Relaxed structures: bilayer LuTe3

The layers stand free in vacuum.

One layer alone (2 Lu and 6 Te atoms), relaxed in r2SCAN+rVV10:
8
Lattice="4.2853 0 0 0 4.2852 0 0 0 37.8" pbc="T T F"
Te 2.143 1.071 20.774
Te 0 3.214 20.773
Lu 0 1.071 23.235
Te 2.143 3.214 24.133
Te 0 1.071 26.349
Lu 2.143 3.214 27.247
Te 2.143 1.071 29.709
Te 0 3.214 29.709
